Relaxed structures from a DFT study of these cases:
- an O vacancy with 2 N in place of 2 O beside it near the interface of amorphous HfO2 on amorphous InGaZn4O7
- an O vacancy near the interface of amorphous HfO2 on amorphous InGaZn4O7

They can include metastable forms and reference structures, such as a clean host or a free molecule. Learned potentials proposed many of the starting structures, and made any amorphous part.

A periodic cell (Ga11Hf40In11N2O154Zn44, charge +3, net moment 1 μB), relaxed in r2SCAN:
262
Lattice="11 0 0 0 11 0 0 0 26.5684" pbc="T T T"
O 4.431 8.574 0.023
O 2.984 6.412 0.597
O 10.967 7.101 0.586
In 1.481 2.578 0.792
O 6.792 8.942 0.897
O 9.724 9.483 0.92
Zn 0.101 10.834 1.029
Zn 7.352 7.085 1.117
O 1.897 9.996 1.093
O 6.172 5.538 1.305
Zn 2.858 8.359 1.279
O 1.33 4.51 1.45
Zn 5.877 1.777 1.451
O 5.184 10.95 1.501
In 7.982 10.497 1.604
Zn 4.399 5.941 1.939
Zn 3.306 0.053 2.038
O 10.842 1.589 1.989
Zn 10.159 7.909 2.217
O 7.765 1.442 2.287
O 2.591 1.839 2.417
O 5.322 3.261 2.542
Zn 5.547 9.142 2.46
O 8.877 4.114 2.641
Ga 9.275 2.351 2.745
Zn 6.902 4.319 2.665
O 4.205 7.827 2.722
O 8.404 7.241 2.801
Zn 1.445 5.189 3.212
O 3.418 5.465 3.63
O 7.021 9.937 3.58
Zn 0.952 1.818 3.694
In 3.682 3.195 3.723
O 0.079 6.48 3.69
O 10.249 9.138 3.932
O 3.889 10.57 3.924
In 9.01 5.673 4.108
Zn 5.693 0.171 4.366
O 1.678 3.515 4.399
Ga 3.658 7.177 4.419
O 9.919 1.851 4.482
Zn 8.176 8.657 4.461
O 7.049 4.833 4.579
O 2.157 8.332 4.565
Zn 10.108 10.916 4.695
Ga 0.38 7.917 4.822
O 4.963 2.048 5.032
O 1.209 0.29 5.121
Ga 2.688 10.033 5.152
Zn 6.298 3.348 5.462
O 4.984 7.439 5.63
O 8.172 7.156 5.693
Zn 0.968 4.616 5.886
O 9.97 4.917 5.862
Zn 6.419 6.167 5.923
Zn 9.505 3.015 6.075
O 8.876 10.377 6.095
O 5.938 10.793 6.354
O 2.156 5.947 6.571
O 10.975 7.922 6.605
Zn 4.595 1.238 6.75
Ga 1.108 1.305 6.697
O 7.726 2.358 6.729
O 3.3 9.585 6.843
Ga 7.612 0.436 6.882
O 0.374 2.949 6.927
O 5.426 4.617 6.887
Zn 5.242 8.937 6.854
In 9.421 6.524 7.304
O 2.79 1.134 7.438
Zn 10.116 9.559 7.396
Zn 3.706 5.258 7.489
O 0.072 0.268 7.85
Zn 1.63 7.302 7.901
O 7.833 5.367 8.165
In 6.661 3.596 8.352
O 6.214 8.211 8.428
Ga 2.588 10.366 8.422
O 5.252 2.014 8.46
Zn 0.772 4.014 8.593
O 7.596 0.103 8.694
O 10.905 5.784 8.732
O 9.342 8.42 8.819
O 2.719 4.032 8.887
O 1.417 8.984 8.92
O 3.476 6.744 9.056
Zn 3.309 2.227 9.195
Zn 5.685 0.471 9.51
Ga 0.251 1.027 9.549
O 4.182 10.207 9.496
In 6.748 6.375 9.611
Zn 4.488 8.267 9.711
O 10.93 2.773 9.837
In 7.56 9.234 9.826
O 2.037 0.683 9.859
O 5.526 4.665 10.013
Zn 8.269 1.179 10.225
Ga 10.269 6.032 10.432
In 10.827 9.089 10.358
O 9.952 0.165 10.542
O 7.584 2.938 10.48
In 3.482 5.248 10.508
O 8.438 6.103 10.945
O 4.143 1.913 11.046
O 6.119 7.862 10.969
O 6.762 0.011 11.098
Zn 5.722 3.093 11.233
O 0.335 7.274 11.256
In 3.305 10.723 11.434
O 8.861 8.909 11.498
Zn 0.568 3.166 11.598
Zn 8.563 4.18 11.641
O 10.456 4.708 11.749
O 3.733 8.604 11.751
O 2.254 4.286 11.921
O 1.354 9.942 11.893
Zn 1.915 8.078 12.169
Zn 9.235 10.603 12.322
Zn 2.951 2.478 12.43
O 4.399 5.836 12.448
Zn 8.354 7.397 12.58
Ga 5.064 7.579 12.556
Zn 6.31 0.484 12.901
O 0.972 1.858 12.98
Zn 0.17 5.778 13.211
O 4.358 0.328 13.302
N 5.595 3.269 13.294
Zn 6.359 5.07 13.415
O 8.214 0.714 13.522
O 6.63 6.968 13.485
O 8.303 4.245 13.604
Zn 2.983 5.114 13.635
Zn 1.029 10.854 13.628
O 1.688 6.923 13.678
O 10.283 9.989 13.846
N 6.338 2.343 13.976
O 9.598 6.799 14.07
O 2.853 3.009 14.312
Ga 8.198 2.543 14.441
O 4.543 8.193 14.542
O 10.934 4.405 14.717
Zn 10.644 8.305 14.712
Zn 4.003 10.143 14.812
O 7.68 9.138 14.906
O 2.112 9.569 14.853
Hf 4.559 2.232 15.027
Hf 0.862 2.617 14.971
Hf 8.897 10.611 15.281
O 9.704 1.885 15.418
Hf 2.574 7.587 15.444
O 1.055 0.733 15.547
Hf 9.24 5.279 15.455
O 3.025 5.625 15.529
Hf 6.354 7.766 15.514
O 7.381 6.072 15.864
O 4.677 0.533 16.133
O 4.992 3.711 16.217
O 8.045 3.673 16.198
O 0.727 7.57 16.227
O 7.521 0.73 16.349
O 10.193 9.545 16.459
O 1.804 3.24 16.724
Hf 1.356 10.275 16.914
O 5.207 6.556 16.978
O 5.971 9.054 17.05
O 2.949 8.815 17.146
Hf 3.31 4.64 17.271
O 9.759 5.946 17.316
Hf 6.551 4.829 17.424
Hf 8.781 2.064 17.465
Hf 5.945 0.058 17.672
Hf 10.468 7.786 17.82
O 2.12 0.678 18.022
O 10.346 0.849 18.074
O 10.235 3.388 18.235
Hf 4.455 7.935 18.245
O 2.961 6.285 18.412
Hf 1.007 2.249 18.454
O 7.603 3.312 18.635
O 4.916 4.359 18.583
O 0.444 9.479 18.697
O 7.73 0.572 18.811
O 7.539 5.962 18.811
O 8.845 8.659 18.784
O 4.788 9.919 18.937
O 2.377 3.802 19.126
O 5.238 1.518 19.17
Hf 9.185 4.828 19.339
O 0.516 7.053 19.407
Hf 9.513 10.579 19.576
O 5.628 7.493 19.848
Hf 4.262 3.217 20.121
Hf 1.867 5.625 20.181
Hf 7.699 7.712 20.217
O 0.835 1.901 20.43
Hf 7.314 2.034 20.529
Hf 1.192 8.792 20.493
O 10.977 4.673 20.615
O 2.52 10.314 20.627
Hf 4.466 10.979 20.564
O 9.202 1.271 20.706
O 9.048 6.424 20.841
O 2.815 7.521 20.78
O 8.66 3.719 20.901
O 5.944 3.487 21.106
O 10.946 10.337 21.076
O 3.484 1.649 21.245
O 8.423 9.561 21.156
O 6.321 0.439 21.331
O 3.492 4.812 21.278
Hf 10.36 2.754 21.567
Hf 4.759 7.426 21.736
Hf 1.709 0.699 21.928
O 4.811 9.481 21.911
O 0.019 7.926 22.08
O 6.833 7.976 22.123
O 1.401 5.818 22.347
Hf 10.177 5.904 22.496
O 5.766 5.904 22.63
O 7.577 2.343 22.717
O 1.575 3.005 22.742
Hf 6.725 9.997 22.697
O 10.869 1.106 22.917
Hf 10.039 9.842 22.926
Hf 6.548 4.08 23.017
O 1.565 9.67 23.056
O 10.322 3.943 23.227
Hf 2.82 4.421 23.191
O 8.299 5.478 23.412
O 3.652 7.435 23.423
Hf 1.606 7.614 23.488
O 8.384 10.856 23.539
O 4.62 3.446 23.603
O 8.942 8.232 23.758
O 2.416 0.89 23.857
Hf 7.178 7.076 24.103
O 5.765 0.539 24.206
Hf 0.509 2.382 24.513
O 10.969 6.681 24.504
O 6.186 8.881 24.468
Hf 7.755 1.463 24.644
Hf 4.128 1.82 24.845
O 2.454 5.684 24.756
Zn 9.182 4.109 24.947
O 10.783 9.736 24.856
O 7.253 3.571 24.99
O 9.562 2.051 25.09
O 5.675 6.054 25.221
Hf 1.893 10.355 25.172
O 2.093 8.307 25.34
O 2.429 2.993 25.387
Hf 3.979 7.07 25.438
Hf 9.889 8.096 25.689
O 3.737 0.021 25.805
O 0.026 4.06 25.763
O 8.223 7.007 25.916
Hf 5.623 10.143 26.035
O 0.868 0.941 26.064
O 7.327 0.333 26.299
Zn 5.965 4.365 26.287
O 5.148 2.575 26.359
Hf 1.11 5.667 26.366

A periodic cell (Ga11Hf40In11N2O154Zn44, charge +1, net moment 1 μB), relaxed in r2SCAN:
262
Lattice="11 0 0 0 11 0 0 0 26.5684" pbc="T T T"
O 4.356 8.546 0.151
O 10.928 7.058 0.497
O 2.95 6.415 0.625
O 9.71 9.427 0.824
In 1.418 2.45 0.861
O 6.719 8.901 0.941
Zn 7.32 7.051 1.045
Zn 0.152 10.713 1.034
O 6.165 5.484 1.275
Zn 5.881 1.726 1.428
Zn 2.83 8.284 1.449
O 1.27 4.425 1.464
O 1.831 9.879 1.516
O 5.134 10.918 1.52
In 7.974 10.425 1.551
Zn 4.408 5.939 1.947
O 10.829 1.486 2.03
Zn 10.143 7.851 2.136
Zn 3.291 10.987 2.16
O 7.769 1.35 2.27
O 2.58 1.779 2.483
Zn 5.503 9.071 2.542
O 5.353 3.171 2.561
O 8.871 4.022 2.634
Zn 6.89 4.279 2.663
O 8.405 7.158 2.738
Ga 9.263 2.257 2.777
O 4.198 7.722 2.868
Zn 1.439 5.089 3.226
O 3.429 5.327 3.576
O 0.09 6.453 3.613
O 7.03 9.882 3.593
Zn 0.946 1.733 3.746
In 3.704 3.128 3.738
O 10.191 9.104 3.907
O 3.976 10.531 4.014
In 9.041 5.598 4.069
Zn 5.781 0.181 4.399
O 1.681 3.436 4.44
Zn 8.175 8.55 4.387
O 9.892 1.767 4.525
O 7.084 4.752 4.595
Ga 3.558 6.952 4.584
O 2.159 8.301 4.582
Ga 0.368 7.904 4.734
Zn 10.067 10.835 4.806
O 5.018 2.013 5.062
O 1.222 0.222 5.154
Ga 2.716 9.981 5.169
Zn 6.369 3.284 5.543
O 8.226 7.069 5.637
O 5.019 7.319 5.645
O 10.037 4.85 5.811
Zn 1.042 4.572 5.943
Zn 6.471 6.071 5.966
Zn 9.539 2.961 6.122
O 2.407 5.985 6.19
O 8.942 10.262 6.27
O 6.007 10.783 6.396
O 0.097 7.837 6.55
Ga 1.125 1.263 6.723
Zn 5.351 8.919 6.663
Zn 4.676 1.248 6.801
O 7.77 2.276 6.828
O 3.321 9.469 6.871
Ga 7.693 0.346 7.04
O 0.403 2.914 6.968
O 5.462 4.5 6.956
In 9.464 6.448 7.257
O 2.838 1.105 7.414
Zn 3.723 5.186 7.439
Zn 1.964 7.561 7.465
Zn 10.324 9.424 7.531
O 0.064 0.234 7.828
O 7.805 5.292 8.131
O 6.339 8.158 8.236
In 6.71 3.477 8.481
Ga 2.704 10.434 8.47
O 5.202 1.986 8.554
O 10.766 5.573 8.679
O 3.419 6.875 8.745
Zn 0.549 3.815 8.796
O 2.544 4.109 8.78
O 9.45 8.129 8.781
O 1.497 9.029 8.771
O 7.568 0.014 8.856
Zn 3.236 2.323 9.179
Zn 4.591 8.312 9.305
In 6.635 6.328 9.475
Zn 5.83 0.449 9.553
Ga 0.2 0.831 9.584
In 7.83 9.105 9.614
O 4.232 10.193 9.585
O 2.048 0.648 9.853
O 10.747 2.513 9.951
O 5.141 4.949 10.038
In 3.063 5.541 10.333
Ga 10.095 6.087 10.29
O 7.221 3.256 10.593
In 0.587 9.031 10.61
O 10.264 10.608 10.58
O 5.947 7.898 10.718
O 8.291 6.365 10.889
O 3.75 2.313 11.101
O 0.312 7.131 11.195
Zn 5.273 3.561 11.366
O 5.887 0.414 11.515
O 10.22 4.647 11.523
In 3.644 0.136 11.575
Zn 8.291 4.476 11.733
O 8.08 9.329 11.696
Zn 10.284 2.679 11.835
O 1.974 4.714 11.906
Zn 6.986 1.876 12.095
O 3.718 6.628 12.113
O 1.871 9.915 12.073
Zn 2.27 2.819 12.204
Zn 9.261 10.877 12.23
Ga 5.271 7.517 12.364
Zn 8.293 7.554 12.534
Zn 6.449 10.004 12.687
Zn 0.325 5.768 12.798
Zn 2.727 8.337 12.764
O 4.569 9.204 12.821
N 8.757 1.716 12.854
O 0.728 1.964 12.996
N 5.833 3.162 13.241
Zn 2.887 5.373 13.531
O 6.461 6.782 13.538
O 3.66 0.686 13.633
Zn 1.21 0.044 13.748
O 8.502 4.48 13.737
O 9.734 7.076 13.692
O 1.637 7.193 13.788
O 10.187 10.123 13.79
Zn 6.564 4.788 14.071
O 2.86 3.271 14.153
Zn 0.139 8.414 14.241
O 7.136 9.314 14.329
Ga 8.553 2.744 14.475
O 0.083 4.728 14.551
Hf 4.554 2.313 14.666
Zn 4.023 10.111 14.795
Hf 0.905 2.88 14.966
O 1.921 9.514 15.044
Hf 9.562 5.867 15.335
Hf 8.838 9.884 15.324
O 3.128 5.745 15.358
O 1.244 0.961 15.53
O 9.986 2.464 15.631
Hf 6.559 7.63 15.595
O 4.381 8.32 15.592
O 7.435 5.688 15.692
O 5.055 0.717 15.904
Hf 2.343 7.553 15.857
O 0.318 7.171 16.035
O 8.616 7.922 16.009
O 7.527 3.054 16.059
O 4.91 3.802 16.056
O 8 0.395 16.249
O 10.483 9.586 16.431
O 1.733 3.462 16.738
O 5.546 6.557 17.023
O 6.339 9.138 17.039
Hf 1.268 10.56 17.015
Hf 3.328 4.713 17.081
Hf 6.529 4.689 17.33
Hf 6.16 0.106 17.44
Hf 8.862 2.096 17.386
O 9.653 5.862 17.452
O 2.57 9.004 17.469
Hf 10.26 7.86 17.682
O 2.997 6.59 17.752
Hf 4.519 8.177 17.882
O 10.505 0.884 18.019
O 2.206 0.94 18.114
O 10.165 3.379 18.398
Hf 1.003 2.434 18.488
O 4.843 4.398 18.482
O 7.637 3.387 18.576
O 4.772 10.132 18.605
O 7.772 0.694 18.706
O 8.687 8.737 18.7
O 0.191 9.526 18.742
O 7.423 5.986 18.862
O 2.314 4.035 19.128
O 5.312 1.668 19.168
Hf 9.08 4.914 19.335
O 0.512 7.073 19.27
Hf 9.5 10.598 19.529
O 5.482 7.684 19.685
Hf 4.217 3.311 20.048
Hf 7.588 7.744 20.11
Hf 4.398 0.048 20.317
Hf 1.68 5.688 20.251
Hf 7.223 2.048 20.437
Hf 1.157 8.835 20.369
O 2.459 10.373 20.431
O 0.819 2.075 20.479
O 9.127 1.279 20.683
O 10.845 4.768 20.678
O 2.706 7.522 20.716
O 8.497 3.755 20.948
O 8.942 6.501 20.863
O 3.43 1.683 21.111
O 5.864 3.49 21.097
O 8.548 9.495 21.055
O 10.964 10.424 21.091
O 6.253 0.379 21.207
O 3.543 5.023 21.174
Hf 10.226 2.794 21.535
Hf 4.666 7.414 21.563
Hf 1.673 0.715 21.82
O 4.596 9.515 21.769
O 0.015 7.984 21.994
O 6.686 8.121 22.063
O 1.347 5.87 22.33
O 5.8 5.925 22.513
Hf 10.085 5.978 22.516
O 7.475 2.248 22.703
Hf 9.804 9.745 22.726
Hf 6.32 10.107 22.77
O 10.906 1.266 22.853
O 1.773 3.254 22.946
O 1.766 9.697 22.94
Hf 6.591 4.063 22.959
Hf 3.007 4.684 23.133
O 10.301 3.969 23.2
O 3.59 7.206 23.309
O 8.229 5.432 23.445
Hf 1.577 7.687 23.401
O 8.188 10.709 23.499
O 8.931 8.024 23.573
O 4.651 3.494 23.655
O 2.366 0.987 23.774
Hf 7.057 7.085 23.961
O 5.63 0.497 24.185
Hf 0.562 2.45 24.469
O 10.99 6.678 24.45
O 5.917 8.801 24.491
Hf 7.742 1.413 24.615
O 10.769 9.607 24.615
O 2.475 5.638 24.85
Hf 4.038 1.886 24.865
Zn 9.156 4.053 24.91
O 9.548 1.99 24.99
O 7.244 3.514 24.967
Hf 1.835 10.39 24.954
O 5.604 6.036 25.158
O 2.166 8.379 25.231
Hf 3.93 7.115 25.436
O 2.397 2.877 25.619
Hf 9.865 8.042 25.577
O 10.97 4.036 25.749
O 3.626 0.003 25.773
O 8.13 7.095 25.818
O 0.802 0.825 26.024
Hf 5.492 10.115 26.101
Zn 5.941 4.351 26.217
O 7.247 0.273 26.261
O 5.167 2.533 26.346
Hf 1.103 5.587 26.39

A periodic cell (Ga11Hf40In11N2O154Zn44, charge +2, net moment 2 μB), relaxed in r2SCAN:
262
Lattice="11 0 0 0 11 0 0 0 26.5684" pbc="T T T"
O 4.355 8.554 0.153
O 10.926 7.061 0.499
O 2.95 6.42 0.627
O 9.707 9.429 0.827
In 1.42 2.452 0.862
O 6.709 8.897 0.954
Zn 0.152 10.715 1.032
Zn 7.318 7.05 1.053
O 6.168 5.479 1.276
Zn 5.897 1.723 1.418
O 1.273 4.426 1.463
Zn 2.829 8.287 1.452
O 1.834 9.884 1.515
O 5.144 10.917 1.516
In 7.974 10.424 1.556
Zn 4.408 5.942 1.945
O 10.835 1.485 2.029
Zn 10.146 7.853 2.14
Zn 3.297 10.991 2.152
O 7.773 1.353 2.267
O 2.59 1.78 2.48
O 5.362 3.163 2.554
O 8.877 4.023 2.632
Zn 5.495 9.079 2.56
Zn 6.899 4.274 2.661
O 8.405 7.158 2.74
Ga 9.27 2.258 2.776
O 4.198 7.721 2.867
Zn 1.443 5.088 3.225
O 3.437 5.324 3.575
O 0.094 6.455 3.612
O 7.036 9.883 3.594
Zn 0.953 1.732 3.744
In 3.71 3.129 3.737
O 10.193 9.103 3.91
O 3.994 10.523 4.002
In 9.05 5.595 4.068
Zn 5.793 0.189 4.402
O 1.686 3.436 4.436
Zn 8.181 8.547 4.389
O 9.898 1.767 4.523
O 7.087 4.751 4.586
Ga 3.559 6.95 4.586
O 2.164 8.302 4.58
Ga 0.374 7.904 4.735
Zn 10.076 10.836 4.803
O 1.238 0.225 5.149
O 5.028 2.022 5.061
Ga 2.729 9.981 5.16
Zn 6.383 3.288 5.553
O 8.23 7.064 5.641
O 5.022 7.33 5.639
O 10.045 4.85 5.812
Zn 1.052 4.572 5.939
Zn 6.469 6.082 5.936
Zn 9.552 2.96 6.12
O 2.42 5.984 6.188
O 8.959 10.27 6.276
O 6.019 10.789 6.396
O 0.105 7.834 6.551
Ga 1.143 1.265 6.717
Zn 5.358 8.925 6.665
Zn 4.689 1.252 6.801
O 7.781 2.28 6.83
O 3.337 9.48 6.863
Ga 7.705 0.351 7.042
O 0.414 2.913 6.966
O 5.492 4.521 6.964
In 9.475 6.442 7.26
O 2.854 1.113 7.417
Zn 3.742 5.189 7.437
Zn 1.97 7.552 7.467
Zn 10.337 9.426 7.526
O 0.101 0.226 7.833
O 7.848 5.272 8.18
O 6.35 8.158 8.237
In 6.733 3.474 8.484
Ga 2.719 10.435 8.462
O 5.217 1.993 8.558
O 10.79 5.579 8.682
O 3.432 6.869 8.744
Zn 0.566 3.818 8.787
O 2.562 4.106 8.778
O 9.47 8.131 8.786
O 1.522 9.024 8.771
O 7.579 0.019 8.858
Zn 3.255 2.324 9.178
Zn 4.596 8.311 9.306
In 6.64 6.333 9.469
Zn 5.84 0.447 9.551
Ga 0.227 0.834 9.584
In 7.843 9.107 9.603
O 4.245 10.192 9.578
O 2.079 0.657 9.862
O 10.778 2.515 9.953
O 5.154 4.948 10.045
In 3.067 5.535 10.33
Ga 10.093 6.08 10.287
O 7.219 3.231 10.614
In 0.578 9.016 10.59
O 10.278 10.612 10.569
O 5.944 7.894 10.725
O 8.292 6.367 10.894
O 3.765 2.328 11.114
O 0.297 7.128 11.204
Zn 5.287 3.562 11.363
O 5.875 0.402 11.517
O 10.209 4.642 11.53
In 3.641 0.122 11.565
Zn 8.278 4.479 11.72
O 8.088 9.331 11.686
Zn 10.297 2.681 11.828
O 1.962 4.714 11.901
Zn 6.979 1.846 12.112
O 3.708 6.621 12.113
O 1.864 9.901 12.06
Zn 2.264 2.82 12.197
Zn 9.284 10.867 12.217
Ga 5.263 7.508 12.366
Zn 8.299 7.557 12.53
Zn 2.712 8.32 12.746
Zn 6.45 9.981 12.67
N 8.764 1.712 12.848
Zn 0.305 5.773 12.804
O 4.561 9.199 12.824
O 0.732 1.962 12.997
N 5.818 3.14 13.242
Zn 2.868 5.367 13.527
O 6.441 6.766 13.548
O 3.609 0.676 13.629
Zn 1.27 0.063 13.739
O 8.448 4.461 13.712
O 9.732 7.087 13.7
O 1.621 7.184 13.787
O 10.165 10.137 13.797
O 2.847 3.278 14.15
Zn 6.53 4.781 14.094
Zn 0.139 8.437 14.234
O 7.132 9.304 14.321
Ga 8.552 2.741 14.477
O 0.037 4.717 14.552
Hf 4.525 2.305 14.672
Zn 4.036 10.099 14.779
Hf 0.89 2.877 14.967
O 1.889 9.501 15.026
Hf 8.824 9.885 15.331
O 3.118 5.745 15.35
Hf 9.557 5.891 15.361
O 1.259 0.964 15.533
O 9.979 2.431 15.624
Hf 6.551 7.629 15.592
O 4.368 8.318 15.586
O 7.435 5.689 15.695
O 5.035 0.709 15.894
Hf 2.331 7.553 15.852
O 4.909 3.811 16.031
O 0.303 7.17 16.037
O 8.606 7.923 16.016
O 7.53 3.063 16.058
O 7.977 0.4 16.245
O 10.472 9.591 16.436
O 1.726 3.468 16.733
O 5.538 6.557 17.022
O 6.325 9.141 17.033
Hf 1.253 10.569 17.022
Hf 3.322 4.717 17.077
Hf 6.533 4.698 17.34
Hf 6.144 0.11 17.441
Hf 8.854 2.089 17.389
O 9.648 5.871 17.466
O 2.559 9.012 17.45
O 2.987 6.595 17.742
Hf 10.26 7.869 17.695
Hf 4.513 8.179 17.88
O 10.499 0.885 18.02
O 2.197 0.948 18.117
O 10.157 3.383 18.39
Hf 0.996 2.444 18.492
O 4.837 4.383 18.464
O 7.631 3.383 18.58
O 4.759 10.13 18.604
O 7.766 0.69 18.704
O 8.683 8.737 18.707
O 0.188 9.531 18.75
O 7.414 5.98 18.863
O 2.309 4.042 19.123
O 5.305 1.663 19.161
Hf 9.073 4.912 19.342
O 0.51 7.079 19.276
Hf 9.493 10.599 19.536
O 5.477 7.684 19.682
Hf 4.208 3.308 20.046
Hf 7.582 7.745 20.114
Hf 4.391 0.047 20.318
Hf 1.674 5.69 20.255
Hf 7.216 2.047 20.434
Hf 1.151 8.837 20.379
O 2.451 10.376 20.431
O 0.812 2.081 20.481
O 9.121 1.284 20.68
O 10.838 4.767 20.678
O 2.702 7.524 20.715
O 8.932 6.499 20.869
O 8.485 3.758 20.958
O 3.425 1.686 21.107
O 5.856 3.488 21.092
O 8.535 9.499 21.061
O 10.954 10.426 21.097
O 6.246 0.379 21.206
O 3.541 5.025 21.169
Hf 10.218 2.795 21.54
Hf 4.661 7.413 21.561
Hf 1.667 0.718 21.819
O 4.593 9.514 21.768
O 0.008 7.983 21.998
O 6.681 8.117 22.065
O 1.343 5.871 22.331
O 5.799 5.923 22.515
Hf 10.083 5.981 22.521
O 7.47 2.242 22.705
Hf 9.801 9.739 22.731
Hf 6.323 10.104 22.762
O 10.906 1.274 22.858
O 1.757 9.697 22.938
O 1.782 3.261 22.955
Hf 6.591 4.061 22.95
Hf 3.014 4.694 23.134
O 10.303 3.973 23.202
O 3.586 7.2 23.308
Hf 1.573 7.687 23.404
O 8.227 5.425 23.461
O 8.187 10.705 23.506
O 8.927 8.016 23.576
O 4.655 3.497 23.655
O 2.373 0.986 23.769
Hf 7.05 7.084 23.965
O 5.63 0.494 24.185
Hf 0.566 2.459 24.47
O 10.988 6.679 24.454
O 5.911 8.8 24.489
Hf 7.735 1.407 24.615
O 10.765 9.606 24.618
Hf 4.034 1.888 24.856
Zn 9.153 4.049 24.907
O 2.473 5.641 24.852
O 9.541 2.002 24.991
O 7.239 3.511 24.969
Hf 1.832 10.394 24.951
O 5.6 6.038 25.164
O 2.168 8.385 25.23
Hf 3.926 7.119 25.438
O 2.402 2.876 25.622
Hf 9.862 8.044 25.582
O 10.97 4.038 25.75
O 3.624 0.009 25.775
O 8.118 7.109 25.827
O 0.798 0.829 26.017
Hf 5.486 10.12 26.088
Zn 5.941 4.355 26.214
O 7.245 0.268 26.264
O 5.178 2.532 26.343
Hf 1.101 5.59 26.392
